Relaxed point defects in SrSiO3 (P21/c)

Each is one defect in a periodic cell, named by the atoms that it adds and removes. Nearby atoms may have rearranged, and its site needn't be the most stable one. Unless it was free, the lattice is the bulk crystal's, which may come from another functional.

One O vacancy (O47Si16Sr16, charge +2), loosely relaxed in r2SCAN:
79
Lattice="7.476 -6.0794 -0.0141 7.476 6.0794 -0.0141 1.3761 0 12.0139" pbc="T T T"
O 9.629 -3.522 0.441
O 10.099 -0.87 0.399
O 2.693 -0.812 0.546
O 9.536 2.66 0.484
Si 5.775 3.43 0.958
O 6.468 4.876 1.043
Si 5.649 -2.629 1.159
Si 10.133 -2.194 1.287
O 6.451 -1.24 1.335
Si 10.073 3.927 1.398
Sr 0.835 0.529 1.542
Sr 8.337 0.567 1.511
O 11.732 -2.533 1.673
O 6.464 2.214 1.728
O 6.392 -3.887 1.813
Sr 12.015 0.393 1.841
O 4.161 -2.54 1.911
Sr 4.542 0.504 1.949
O 9.346 -1.971 2.66
O 9.25 4.152 2.745
O 10.058 1.042 3.204
O 2.565 1.213 3.275
Sr 7.282 -2.393 3.816
Sr 7.267 3.657 4.033
O 7.647 -5.496 4.146
O 12.818 -0.547 4.228
O 7.642 0.634 4.177
Sr 10.992 -2.356 4.437
O 5.43 -0.663 4.352
Sr 3.556 -2.351 4.499
Si 9.192 -5.03 4.605
Si 9.244 0.976 4.572
O 5.411 2.047 4.838
O 5.565 -3.924 4.946
Si 13.637 0.65 4.922
Si 6.155 0.627 4.962
O 9.246 2.33 5.414
O 9.033 -3.666 5.459
O 9.72 -0.301 5.512
O 2.321 -0.203 5.514
O 14.001 0.409 6.537
O 7.177 3.883 6.507
O 6.518 0.508 6.594
Si 2.718 -0.405 7.101
Si 10.123 -0.386 7.11
O 3.445 -1.836 7.212
O 10.797 -1.829 7.283
Si 14.594 -0.87 7.385
Sr 5.18 2.687 7.433
Sr 5.276 -3.535 7.524
O 10.917 0.865 7.717
O 3.473 0.84 7.76
Sr 9.091 2.69 7.839
O 8.64 -0.355 7.938
O 8.689 5.607 7.871
Sr 9.061 -3.595 8.012
Si 7.045 0.009 8.03
O 13.783 -1.188 8.734
O 6.299 -1.172 8.755
O 6.978 1.452 9
O 7.006 -4.057 9.222
Sr 11.755 -0.541 9.992
O 10.004 -2.481 10.138
Sr 4.251 -0.708 10.101
O 4.739 2.235 10.097
O 12.07 2.436 10.132
O 9.808 3.653 10.17
Si 6.282 1.822 10.523
Sr 8.033 5.42 10.504
Si 6.177 -4.013 10.587
Sr 8.192 -0.931 10.73
O 2.442 0.952 10.745
Si 10.701 -3.738 10.844
O 9.838 0.994 10.809
Si 10.552 2.428 10.891
O 6.911 3.112 11.321
O 6.308 0.515 11.402
O 13.629 0.689 11.369
O 6.695 -2.776 11.558

One O vacancy (O47Si16Sr16), relaxed in r2SCAN:
79
Lattice="7.476 -6.0794 -0.0141 7.476 6.0794 -0.0141 1.3761 0 12.0139" pbc="T T T"
O 9.598 -3.378 0.48
O 10.046 -0.737 0.497
O 9.582 2.643 0.474
O 2.673 -0.795 0.56
Si 5.734 -2.511 1.092
Si 5.704 3.602 1.097
O 6.448 -1.074 1.189
O 6.464 5.013 1.181
Si 10.072 -2.074 1.377
Si 10.103 3.919 1.377
Sr 8.317 -5.467 1.478
Sr 8.291 0.643 1.576
O 6.485 -3.748 1.774
O 4.225 -2.495 1.846
O 11.67 -2.357 1.825
O 6.407 2.345 1.8
Sr 4.561 0.512 1.899
Sr 12.049 0.551 1.879
O 9.266 -1.942 2.747
O 9.297 4.059 2.751
O 10.091 1.048 3.237
O 2.593 1.074 3.213
O 7.675 -5.533 4.119
Sr 7.314 -2.496 4.083
O 7.676 0.607 4.138
Sr 7.315 3.594 4.078
O 5.432 -0.69 4.216
O 12.892 -0.708 4.211
Sr 3.589 -2.427 4.479
Sr 11.048 -2.416 4.457
Si 1.78 0.922 4.576
Si 9.269 0.928 4.597
O 5.437 1.978 4.827
O 12.93 1.968 4.778
Si 13.648 0.536 4.875
Si 6.171 0.553 4.904
O 9.21 -3.81 5.416
O 9.252 2.274 5.449
O 9.768 -0.356 5.505
O 2.322 -0.346 5.485
O 6.555 0.355 6.51
O 14.024 0.36 6.486
O 7.125 3.824 6.549
O 7.105 -2.262 6.559
Si 2.699 -0.522 7.095
Si 10.154 -0.547 7.109
O 3.423 -1.951 7.193
O 10.886 -1.973 7.189
Si 7.074 -0.92 7.422
Si 14.565 -0.91 7.392
Sr 5.283 2.433 7.51
Sr 12.746 2.43 7.507
O 3.448 0.721 7.765
O 10.911 0.689 7.791
O 8.672 5.532 7.85
Sr 9.013 -3.596 7.903
O 8.657 -0.578 7.885
Sr 9.021 2.525 7.91
O 6.261 -1.066 8.786
O 13.754 -1.07 8.756
O 7.046 -4.113 9.224
O 7.05 1.967 9.236
Sr 4.254 -0.617 10.098
Sr 11.786 -0.55 10.051
O 4.64 2.497 10.131
O 12.121 2.522 10.111
O 9.861 -2.324 10.207
O 9.836 3.729 10.211
Sr 8.001 -0.641 10.499
Sr 8.032 5.468 10.493
Si 6.205 -3.958 10.574
Si 6.215 2.117 10.586
O 9.896 -5.003 10.786
Si 10.526 2.385 10.845
Si 10.612 -3.57 10.881
O 6.177 0.771 11.446
O 13.639 0.77 11.416
O 6.767 -2.697 11.492
O 6.728 3.394 11.503

One O vacancy (O47Si16Sr16, charge -2), loosely relaxed in r2SCAN:
79
Lattice="7.476 -6.0794 -0.0141 7.476 6.0794 -0.0141 1.3761 0 12.0139" pbc="T T T"
O 9.611 2.65 0.438
O 9.601 -3.405 0.463
O 10.071 -0.787 0.513
O 2.669 -0.8 0.607
Si 6.622 3.356 0.651
Si 5.663 -2.511 1.121
O 6.704 4.942 1.066
O 6.328 -1.044 1.226
Sr 8.331 -5.413 1.43
Si 10.064 -2.126 1.431
Si 10.09 3.894 1.398
Sr 8.304 0.472 1.646
O 6.463 -3.742 1.768
Sr 12.101 0.211 1.79
Sr 4.524 0.827 1.816
O 4.183 -2.541 1.896
O 6.527 2.304 1.895
O 11.508 -2.419 2.071
O 9.038 -1.91 2.667
O 9.264 4.016 2.768
O 2.557 1.062 3.211
O 10.122 0.975 3.259
Sr 7.226 3.593 4.006
O 7.638 -5.529 4.094
Sr 7.243 -2.51 4.085
O 12.866 -0.7 4.244
O 7.674 0.604 4.177
O 5.427 -0.708 4.283
Sr 10.988 -2.418 4.428
Sr 3.577 -2.437 4.457
Si 1.742 0.907 4.565
Si 9.278 0.921 4.61
O 5.416 1.964 4.843
O 12.914 1.978 4.817
Si 6.166 0.548 4.933
Si 13.629 0.548 4.882
O 9.171 -3.829 5.408
O 2.286 -0.366 5.465
O 9.751 -0.372 5.521
O 9.271 2.263 5.464
O 6.561 0.37 6.54
O 14.049 0.382 6.479
O 7.1 3.836 6.536
O 7.157 -2.238 6.575
Si 2.696 -0.52 7.07
Si 10.168 -0.544 7.116
O 10.887 -1.972 7.183
O 3.443 -1.934 7.176
Si 7.106 -0.9 7.441
Si 14.553 -0.905 7.384
Sr 12.801 2.44 7.534
Sr 5.287 2.455 7.523
O 3.441 0.745 7.692
O 10.934 0.698 7.764
O 8.671 5.521 7.83
Sr 9.074 -3.577 7.906
O 8.681 -0.542 7.911
Sr 9.104 2.523 7.982
O 13.714 -1 8.737
O 6.293 -1.071 8.796
O 7.055 2.01 9.215
O 7.246 -4.149 9.302
O 12.255 2.474 9.896
Sr 11.755 -0.264 10.143
O 4.656 2.575 10.086
O 9.739 3.787 10.111
O 9.86 -2.293 10.218
Sr 4.29 -0.869 10.168
Sr 15.505 -0.452 10.401
Si 6.225 -3.927 10.54
Sr 7.983 -0.641 10.556
Si 6.202 2.149 10.566
O 9.982 -4.998 10.722
Si 10.651 -3.539 10.853
Si 9.707 2.57 11.257
O 6.12 0.766 11.369
O 13.676 0.81 11.431
O 6.72 -2.658 11.508
O 6.698 3.362 11.557

One O vacancy (O47Si16Sr16, charge -4), loosely relaxed in r2SCAN:
79
Lattice="7.476 -6.0794 -0.0141 7.476 6.0794 -0.0141 1.3761 0 12.0139" pbc="T T T"
O 9.627 2.513 0.376
O 9.437 -3.41 0.464
O 10.11 -0.841 0.542
O 2.822 -0.871 0.614
Si 6.787 3.559 0.736
Si 5.674 -2.544 1.135
O 6.269 -1.053 1.325
Si 10.05 3.793 1.334
Si 10.006 -2.183 1.448
Sr 0.807 0.453 1.37
Sr 8.267 0.525 1.593
O 6.411 4.947 1.67
O 6.505 -3.75 1.804
O 4.164 -2.729 1.838
Sr 12.014 0.34 1.799
Sr 4.535 0.933 1.816
O 6.595 2.351 1.905
O 11.388 -2.66 2.097
O 9.012 -1.864 2.689
O 9.276 3.967 2.742
O 2.463 0.986 3.16
O 10.065 1.002 3.252
Sr 7.088 3.72 3.862
O 7.567 -5.633 4.109
Sr 7.217 -2.458 4.065
O 7.632 0.587 4.184
Sr 10.939 -2.451 4.433
O 5.383 -0.714 4.373
O 12.698 -0.648 4.391
Sr 11.005 3.611 4.405
Si 1.671 0.853 4.524
Si 9.233 0.911 4.603
O 5.376 1.973 4.842
O 12.933 2.024 4.833
Si 13.578 0.561 4.922
Si 6.135 0.567 4.957
O 9.092 -3.873 5.357
O 2.269 -0.394 5.43
O 9.709 -0.413 5.476
O 9.286 2.219 5.498
O 14.074 0.432 6.503
O 7.09 3.871 6.464
O 7.196 -2.182 6.6
O 6.564 0.424 6.563
Si 2.715 -0.52 7.028
O 10.866 -1.989 7.142
Si 10.2 -0.533 7.058
O 3.473 -1.925 7.158
Si 14.575 -0.898 7.347
Sr 5.362 -3.607 7.549
Si 7.145 -0.838 7.46
O 11.054 0.688 7.614
O 3.456 0.776 7.587
Sr 5.322 2.513 7.572
O 8.696 5.519 7.798
Sr 9.095 -3.584 7.887
O 8.725 -0.443 7.875
Sr 9.153 2.431 8.002
O 13.732 -1.035 8.692
O 6.355 -0.987 8.828
O 7.319 -4.203 9.263
O 7.062 2.096 9.258
O 12.404 2.575 9.881
O 9.763 3.627 10.038
O 9.818 -2.322 10.162
Sr 4.311 -0.994 10.213
Sr 11.799 -0.311 10.177
O 4.695 2.755 10.165
Sr 8.087 5.526 10.345
Si 6.342 -3.924 10.523
Sr 8.039 -0.442 10.603
O 2.599 1.053 10.63
Si 6.265 2.301 10.649
Si 10.647 -3.53 10.831
Si 9.648 2.382 11.19
O 13.764 0.807 11.408
O 6.074 0.896 11.404
O 6.871 -2.675 11.499
O 6.778 3.547 11.59

One O vacancy (O47Si16Sr16, charge -3, atomic moments summing to 0.3 μB), loosely relaxed in r2SCAN:
79
Lattice="7.476 -6.0794 -0.0141 7.476 6.0794 -0.0141 1.3761 0 12.0139" pbc="T T T"
O 9.609 2.555 0.426
O 9.567 -3.391 0.46
O 10.047 -0.776 0.509
O 2.644 -0.86 0.601
Si 6.668 3.411 0.688
Si 5.664 -2.504 1.123
O 6.611 5.003 1.168
O 6.285 -1.024 1.287
Sr 8.325 -5.436 1.408
Si 10.032 -2.112 1.429
Si 10.061 3.822 1.374
Sr 8.265 0.518 1.637
O 6.48 -3.724 1.779
Sr 12.061 0.25 1.78
Sr 4.534 0.891 1.789
O 4.169 -2.601 1.866
O 6.515 2.381 1.965
O 11.468 -2.426 2.072
O 9.011 -1.896 2.666
O 9.259 3.967 2.762
O 2.551 1.048 3.2
O 10.11 0.999 3.26
Sr 7.209 3.622 4.007
O 7.631 -5.544 4.084
Sr 7.234 -2.486 4.083
O 7.655 0.603 4.181
O 5.408 -0.713 4.33
O 12.84 -0.687 4.267
Sr 3.56 -2.459 4.443
Sr 10.984 -2.426 4.416
Si 1.733 0.897 4.554
Si 9.262 0.919 4.605
O 12.926 1.99 4.818
Si 13.627 0.553 4.884
O 5.402 1.967 4.86
Si 6.154 0.554 4.95
O 9.158 -3.838 5.394
O 2.275 -0.378 5.452
O 9.741 -0.395 5.484
O 9.262 2.247 5.48
O 14.075 0.392 6.474
O 7.093 3.844 6.535
O 7.178 -2.218 6.585
O 6.572 0.388 6.552
O 10.899 -1.982 7.144
Si 2.702 -0.527 7.059
Si 10.201 -0.542 7.072
O 3.458 -1.936 7.166
Si 14.566 -0.899 7.385
Sr 5.356 -3.628 7.541
Si 7.138 -0.877 7.453
Sr 5.303 2.464 7.549
O 3.446 0.753 7.65
O 11.017 0.695 7.651
O 8.685 5.519 7.827
Sr 9.092 -3.564 7.91
O 8.722 -0.511 7.878
Sr 9.146 2.464 8.038
O 13.724 -0.984 8.735
O 6.343 -1.03 8.816
O 7.05 2.016 9.245
O 7.29 -4.171 9.288
O 12.334 2.556 9.875
Sr 11.742 -0.211 10.142
O 4.658 2.644 10.094
O 9.714 3.727 10.113
O 9.836 -2.301 10.199
Sr 4.306 -0.948 10.184
Sr 15.513 -0.492 10.414
Si 6.284 -3.898 10.527
Sr 8.062 -0.474 10.587
Si 6.195 2.175 10.596
O 10.005 -5.004 10.71
Si 10.645 -3.53 10.842
Si 9.639 2.473 11.254
O 6.015 0.777 11.361
O 13.694 0.84 11.421
O 6.792 -2.636 11.498
O 6.707 3.376 11.592

One O vacancy (O47Si16Sr16, charge -1, atomic moments summing to 0.3 μB), loosely relaxed in r2SCAN:
79
Lattice="7.476 -6.0794 -0.0141 7.476 6.0794 -0.0141 1.3761 0 12.0139" pbc="T T T"
O 9.613 2.59 0.436
O 9.6 -3.372 0.47
O 10.004 -0.722 0.498
O 2.668 -0.833 0.579
Si 5.759 -2.53 1.118
Si 5.68 3.618 1.12
O 6.444 5.032 1.163
O 6.444 -1.089 1.289
Si 10.044 -2.058 1.372
Si 10.101 3.855 1.354
Sr 8.323 -5.481 1.465
Sr 8.238 0.721 1.555
O 6.502 -3.776 1.798
O 4.228 -2.548 1.836
O 11.642 -2.301 1.834
Sr 12.01 0.568 1.833
Sr 4.558 0.484 1.886
O 6.339 2.393 1.912
O 9.25 -1.974 2.75
O 9.292 3.992 2.734
O 2.595 1.049 3.209
O 10.091 1.055 3.236
O 7.673 -5.558 4.109
Sr 7.304 -2.467 4.087
O 7.652 0.601 4.139
Sr 7.305 3.592 4.093
O 12.879 -0.703 4.223
O 5.403 -0.694 4.261
Sr 11.051 -2.437 4.441
Sr 3.583 -2.464 4.476
Si 1.773 0.904 4.568
Si 9.25 0.912 4.58
O 12.95 1.98 4.784
Si 13.649 0.538 4.875
Si 6.156 0.554 4.924
O 5.426 1.98 4.86
O 9.2 -3.827 5.404
O 2.312 -0.367 5.477
O 9.741 -0.398 5.458
O 9.235 2.247 5.451
O 6.569 0.369 6.522
O 14.044 0.365 6.481
O 7.148 -2.238 6.579
O 7.132 3.824 6.558
Si 2.702 -0.528 7.088
Si 10.182 -0.55 7.054
O 3.426 -1.956 7.185
O 10.883 -1.99 7.15
Si 7.113 -0.893 7.44
Si 14.573 -0.907 7.394
Sr 5.29 2.437 7.533
Sr 12.767 2.457 7.532
O 3.455 0.721 7.738
O 10.992 0.686 7.651
O 8.678 5.541 7.848
Sr 9.031 -3.593 7.913
O 8.702 -0.521 7.868
Sr 9.066 2.485 7.948
O 13.756 -1.062 8.753
O 6.302 -1.028 8.799
O 7.073 -4.112 9.224
O 7.054 1.961 9.257
Sr 11.777 -0.513 10.039
Sr 4.266 -0.709 10.116
O 4.644 2.508 10.116
O 12.19 2.72 10.118
O 9.865 -2.329 10.193
O 9.785 3.711 10.213
Sr 8.057 -0.547 10.537
Sr 8.022 5.462 10.498
Si 6.217 -3.891 10.564
Si 6.21 2.102 10.605
O 9.913 -5.012 10.788
Si 10.452 2.304 10.793
Si 10.623 -3.572 10.866
O 6.089 0.748 11.443
O 13.606 0.817 11.388
O 6.875 -2.69 11.51
O 6.681 3.386 11.536

One O vacancy (O47Si16Sr16, charge +1, atomic moments summing to 0.5 μB), loosely relaxed in r2SCAN:
79
Lattice="7.476 -6.0794 -0.0141 7.476 6.0794 -0.0141 1.3761 0 12.0139" pbc="T T T"
O 9.562 -3.399 0.489
O 10.125 -0.781 0.528
O 9.566 2.691 0.5
O 2.708 -0.78 0.566
Si 5.709 3.592 1.069
Si 5.732 -2.52 1.154
O 6.436 -1.079 1.216
O 6.434 5.017 1.212
Si 10.094 -2.124 1.394
Si 10.123 3.954 1.411
Sr 8.306 -5.484 1.463
Sr 8.305 0.603 1.497
O 6.464 2.336 1.716
O 11.684 -2.478 1.832
Sr 12.013 0.519 1.819
O 6.464 -3.756 1.879
O 4.216 -2.514 1.89
Sr 4.571 0.56 1.888
O 9.289 -1.964 2.761
O 9.315 4.113 2.777
O 2.552 1.094 3.194
O 10.101 1.078 3.23
Sr 7.314 3.496 3.976
Sr 7.363 -2.518 4.14
O 7.675 0.574 4.101
O 7.724 -5.714 4.247
O 12.872 -0.793 4.233
O 5.459 -0.784 4.251
Sr 3.596 -2.495 4.491
Sr 11.022 -2.482 4.465
Si 1.833 0.866 4.593
Si 9.258 0.906 4.576
O 5.419 1.911 4.761
Si 13.688 0.382 4.91
Si 6.176 0.498 4.884
O 13.065 1.829 5.111
O 9.22 2.244 5.448
O 9.2 -3.887 5.459
O 2.5 -0.366 5.456
O 9.769 -0.382 5.475
O 6.57 0.366 6.495
O 7.112 3.842 6.454
O 7.161 -2.246 6.605
Si 2.721 -0.507 7.088
Si 10.175 -0.53 7.081
O 10.874 -1.97 7.188
O 3.341 -1.968 7.291
Si 14.559 -0.896 7.275
Si 7.107 -0.883 7.434
Sr 5.248 2.414 7.457
Sr 5.252 -3.536 7.593
O 10.961 0.712 7.72
O 8.608 5.702 7.688
O 3.459 0.709 7.812
O 8.683 -0.49 7.883
Sr 9.037 2.411 7.934
Sr 9.036 -3.564 7.951
O 13.657 -0.834 8.568
O 6.27 -1.024 8.786
O 7.028 -4.068 9.241
O 6.987 2.121 9.179
Sr 4.272 -0.53 10.1
Sr 11.706 -0.536 10.061
O 4.597 2.529 10.128
O 9.814 -2.32 10.227
O 12.103 2.54 10.152
O 9.825 3.781 10.229
Sr 7.991 5.505 10.42
Sr 7.999 -0.623 10.544
Si 6.204 -3.947 10.602
Si 6.187 2.182 10.558
O 9.862 -4.998 10.78
O 9.872 1.103 10.755
Si 10.576 -3.56 10.891
Si 10.583 2.537 10.898
O 6.175 0.83 11.406
O 13.62 0.753 11.391
O 6.708 3.461 11.47
O 6.767 -2.728 11.555

B in place of one Si atom (BO48Si15Sr16, charge -1), loosely relaxed in r2SCAN:
80
Lattice="7.476 -6.0794 -0.0141 7.476 6.0794 -0.0141 1.3761 0 12.0139" pbc="T T T"
O 9.452 -3.288 0.534
O 10.024 -0.965 0.517
O 9.598 2.697 0.478
O 2.649 -0.753 0.568
Si 5.668 -2.522 1.132
Si 5.857 3.559 1.1
O 6.638 4.987 1.091
B 9.631 -2.049 1.243
O 6.393 -1.083 1.186
Si 10.084 3.978 1.409
Sr 8.319 -5.386 1.505
Sr 8.351 0.538 1.504
O 6.667 2.275 1.647
O 6.406 -3.765 1.815
Sr 11.978 0.21 1.841
O 4.18 -2.439 1.895
Sr 4.59 0.662 1.882
O 12.003 -2.423 1.994
O 9.198 -1.969 2.53
O 9.272 4.099 2.776
O 10.095 1.015 3.223
O 2.617 1.074 3.249
Sr 7.268 3.594 4.033
O 7.679 -5.485 4.138
Sr 7.323 -2.478 4.052
O 7.676 0.509 4.131
Sr 11.018 -2.447 4.214
O 5.411 -0.727 4.239
O 12.897 -0.67 4.251
Sr 3.57 -2.451 4.474
Si 1.789 0.937 4.602
Si 9.259 0.888 4.574
O 5.455 1.953 4.761
Si 6.168 0.521 4.891
Si 13.656 0.573 4.904
O 12.948 2.011 4.855
O 9.239 -3.783 5.424
O 9.208 2.232 5.431
O 9.78 -0.398 5.477
O 2.306 -0.339 5.515
O 6.523 0.368 6.509
O 14.054 0.382 6.511
O 7.123 3.835 6.543
O 7.136 -2.24 6.573
Si 2.686 -0.536 7.119
Si 10.155 -0.53 7.092
O 3.398 -1.971 7.203
O 10.856 -1.956 7.276
Si 7.074 -0.893 7.426
Si 14.559 -0.91 7.406
Sr 12.754 2.448 7.507
Sr 5.238 2.475 7.463
O 10.915 0.731 7.724
O 3.444 0.703 7.792
Sr 9.008 -3.585 7.927
O 8.647 -0.49 7.865
Sr 8.997 2.478 7.912
O 8.665 5.523 7.88
O 6.254 -1.059 8.785
O 13.735 -1.067 8.759
O 6.966 2.001 9.201
O 7.027 -4.126 9.261
Sr 11.728 -0.602 10.08
Sr 4.262 -0.527 10.115
O 12.091 2.469 10.114
O 9.774 -2.324 10.197
O 4.605 2.598 10.188
O 9.846 3.736 10.2
Sr 7.978 -0.602 10.534
Sr 8.03 5.47 10.515
Si 6.18 -3.991 10.607
Si 6.188 2.174 10.588
O 9.903 -4.975 10.807
O 9.877 1.063 10.784
Si 10.565 -3.512 10.932
Si 10.591 2.498 10.892
O 13.584 0.727 11.43
O 6.112 0.805 11.415
O 6.691 -2.724 11.53
O 6.801 3.397 11.493

B in place of one Si atom (BO48Si15Sr16, charge +1), loosely relaxed in r2SCAN:
80
Lattice="7.476 -6.0794 -0.0141 7.476 6.0794 -0.0141 1.3761 0 12.0139" pbc="T T T"
O 9.787 -3.421 0.5
O 9.588 2.689 0.499
O 2.738 -0.789 0.554
Si 5.737 -2.519 1.11
O 10.052 -1.028 1.142
Si 5.74 3.557 1.066
O 6.424 -1.071 1.193
O 6.383 5.019 1.216
B 10.378 -2.46 1.32
Si 10.146 3.951 1.406
Sr 8.333 -5.5 1.473
Sr 8.243 0.672 1.466
O 6.538 -3.728 1.797
O 11.704 -2.683 1.786
O 6.536 2.356 1.76
O 4.235 -2.544 1.885
Sr 4.552 0.581 1.889
Sr 12.093 0.61 2.009
O 9.519 -1.795 2.347
O 9.322 4.154 2.758
O 10.024 1.055 3.182
O 2.558 1.209 3.204
O 7.671 -5.506 4.134
Sr 7.273 -2.476 4.073
O 7.657 0.489 4.111
Sr 7.334 3.612 4.051
O 5.386 -0.712 4.219
O 12.889 -0.693 4.214
Sr 11.114 -2.444 4.432
Sr 3.556 -2.416 4.521
Si 9.231 0.9 4.554
Si 1.766 0.99 4.577
O 12.921 1.979 4.743
O 5.463 1.971 4.769
Si 6.154 0.525 4.884
Si 13.646 0.551 4.887
O 9.191 -3.721 5.394
O 9.782 -0.39 5.44
O 9.186 2.236 5.417
O 2.336 -0.264 5.483
O 7.072 -2.266 6.534
O 6.521 0.352 6.496
O 14.001 0.388 6.498
O 7.128 3.852 6.514
Si 2.686 -0.488 7.094
Si 10.133 -0.541 7.056
O 10.883 -1.952 7.218
O 3.39 -1.93 7.175
Si 7.05 -0.924 7.402
Si 14.557 -0.898 7.379
Sr 5.289 2.441 7.497
Sr 12.735 2.463 7.523
O 10.883 0.71 7.729
O 8.641 -0.582 7.837
O 3.431 0.745 7.79
O 8.655 5.566 7.843
Sr 8.99 -3.582 7.928
Sr 9.003 2.526 7.885
O 13.746 -1.096 8.738
O 6.25 -1.103 8.771
O 7.051 1.95 9.197
O 7.009 -4.211 9.296
Sr 11.702 -0.571 9.867
Sr 4.264 -0.55 10.088
O 4.656 2.492 10.103
O 12.081 2.501 10.114
O 9.808 3.71 10.231
O 9.903 -2.293 10.32
Sr 7.997 -0.638 10.502
Sr 7.989 5.502 10.488
Si 6.238 2.119 10.556
Si 13.624 2.057 10.616
O 9.91 -4.974 10.858
Si 10.67 -3.56 10.932
O 9.935 1.012 10.855
Si 10.59 2.487 10.905
O 6.192 0.785 11.431
O 6.735 -2.766 11.528
O 13.456 0.701 11.469
O 6.772 3.398 11.464

B in place of one Si atom (BO96Si31Sr32, atomic moments summing to 0.8 μB), relaxed in r2SCAN:
160
Lattice="6.0999 0 -12.0281 7.476 -12.1587 -0.0141 -7.476 -12.1587 0.0141" pbc="T T T"
O 0.734 -15.559 -11.506
O 8.222 -15.561 -11.517
O 1.316 -12.946 -11.455
O 8.786 -12.946 -11.467
O 8.213 -9.481 -11.529
O 0.898 -9.45 -11.478
O 8.788 -6.866 -11.474
O 8.781 -19.181 -11.277
Si 4.344 -20.743 -10.91
Si 4.353 -14.658 -10.916
Si 4.318 -8.591 -10.928
Si 4.353 -2.519 -10.91
O 5.049 -19.306 -10.801
O 5.057 -13.219 -10.819
O 5.053 -7.158 -10.823
O 5.077 -1.086 -10.821
B 1.382 -8.323 -10.66
Si 1.27 -14.288 -10.593
Si 8.747 -14.288 -10.602
Si 8.74 -8.21 -10.614
Sr 6.934 -17.651 -10.538
Sr -0.513 -11.506 -10.531
Sr 6.933 -11.546 -10.519
Sr 6.934 -5.488 -10.516
O 5.12 -15.901 -10.258
O 5.109 -9.822 -10.262
O 5.115 -21.976 -10.241
O 10.329 -14.646 -10.151
O 2.82 -8.613 -10.193
O 10.318 -8.585 -10.159
O 5.102 -3.766 -10.242
Sr 3.199 -17.674 -10.101
O 2.85 -14.667 -10.148
Sr 3.183 -11.554 -10.143
Sr 10.69 -11.616 -10.111
Sr 3.191 -5.601 -10.07
O 0.551 -8.077 -9.497
O 7.924 -8.057 -9.253
O 0.455 -14.13 -9.231
O 7.927 -14.141 -9.244
O 1.216 -17.18 -8.784
O 8.677 -17.195 -8.811
O 8.698 -11.097 -8.793
O 1.215 -11.049 -8.792
Sr 5.944 -20.708 -7.982
O 6.294 -17.75 -7.896
Sr -1.541 -14.646 -7.935
Sr 5.936 -14.646 -7.934
O -1.177 -11.602 -7.886
O 6.295 -11.615 -7.882
Sr 5.941 -8.572 -7.944
O 6.295 -5.536 -7.883
O 4.023 -18.961 -7.779
O 4.03 -12.868 -7.779
O 4.038 -6.791 -7.776
O 4.034 -0.7 -7.787
Sr 2.236 -8.53 -7.628
Sr 2.199 -20.681 -7.52
Sr 2.205 -14.591 -7.52
Sr 9.679 -14.601 -7.526
Si 0.401 -17.329 -7.423
Si 7.868 -17.346 -7.448
Si 0.397 -11.221 -7.435
Si 7.878 -11.25 -7.435
O 4.093 -22.334 -7.234
O 4.082 -16.281 -7.235
O 4.079 -10.19 -7.213
O 4.074 -4.114 -7.213
Si 4.789 -17.717 -7.124
Si -2.678 -11.615 -7.116
Si 4.789 -11.627 -7.116
Si 4.794 -5.545 -7.112
O 0.361 -15.983 -6.566
O 7.818 -16.006 -6.586
O 0.353 -9.853 -6.609
O 7.84 -9.911 -6.566
O 0.934 -18.596 -6.505
O 0.934 -12.486 -6.521
O 8.402 -12.527 -6.525
O 0.939 -6.467 -6.54
O 5.162 -17.872 -5.512
O -1.738 -14.411 -5.452
O -2.303 -11.792 -5.507
O 5.161 -11.806 -5.504
O -1.746 -8.326 -5.474
O 5.749 -8.334 -5.453
O 5.171 -5.718 -5.503
O 5.739 -14.421 -5.44
Si 1.305 -18.774 -4.895
Si 1.306 -12.685 -4.912
Si 8.776 -12.701 -4.914
Si 1.313 -6.627 -4.925
O 2.02 -20.207 -4.789
O 2.02 -14.121 -4.816
O 2.034 -8.054 -4.814
O 2.007 -1.981 -4.807
Si -1.781 -13.066 -4.592
Si 5.695 -13.072 -4.586
Si -1.779 -6.992 -4.597
Si 5.7 -6.992 -4.592
Sr 3.892 -15.807 -4.495
Sr -3.582 -9.722 -4.505
Sr 3.9 -9.719 -4.506
Sr 3.891 -3.639 -4.505
O 2.062 -5.373 -4.268
O 2.064 -23.619 -4.236
O 2.065 -17.534 -4.224
O 2.063 -11.445 -4.242
O -0.194 -6.634 -4.155
O -0.196 -18.784 -4.123
Sr 0.155 -15.743 -4.091
O -0.197 -12.706 -4.143
O 7.277 -12.701 -4.14
Sr 0.165 -9.661 -4.109
Sr 7.656 -9.672 -4.074
Sr 0.15 -3.609 -4.077
O -2.603 -13.219 -3.236
O 4.882 -13.226 -3.222
O -2.597 -7.149 -3.238
O 4.879 -7.146 -3.234
O -1.826 -16.257 -2.772
O 5.639 -16.302 -2.761
O -1.82 -10.176 -2.804
O 5.66 -10.179 -2.777
Sr 2.891 -18.835 -1.93
O -4.232 -15.748 -1.862
O 3.241 -15.744 -1.877
Sr -4.585 -12.693 -1.907
Sr 2.888 -12.717 -1.92
O 3.251 -9.669 -1.875
O -4.219 -9.644 -1.893
Sr 2.885 -6.63 -1.932
O 0.973 -14.523 -1.771
O 0.988 -8.413 -1.782
O 0.985 -2.33 -1.768
O 1.011 -20.546 -1.704
Sr -0.843 -18.847 -1.502
Sr -0.846 -12.766 -1.512
Sr 6.645 -12.759 -1.502
Sr -0.849 -6.687 -1.507
Si -2.648 -16.109 -1.413
Si 4.808 -16.141 -1.41
Si -2.64 -10.023 -1.444
Si 4.831 -10.031 -1.423
O 1.067 -17.207 -1.164
O 1.032 -11.093 -1.214
O 1.025 -5.008 -1.212
O 1.059 -23.206 -1.144
Si 1.747 -15.75 -1.096
Si 1.742 -9.656 -1.113
Si 1.742 -3.574 -1.104
Si 1.799 -21.775 -1.032
O -2.689 -17.455 -0.556
O -2.692 -11.374 -0.593
O 4.789 -11.376 -0.564
O 5.352 -14.872 -0.504
O -2.122 -14.837 -0.499
O -2.101 -8.759 -0.53
O 5.358 -8.759 -0.508
O -2.766 -5.335 -0.543
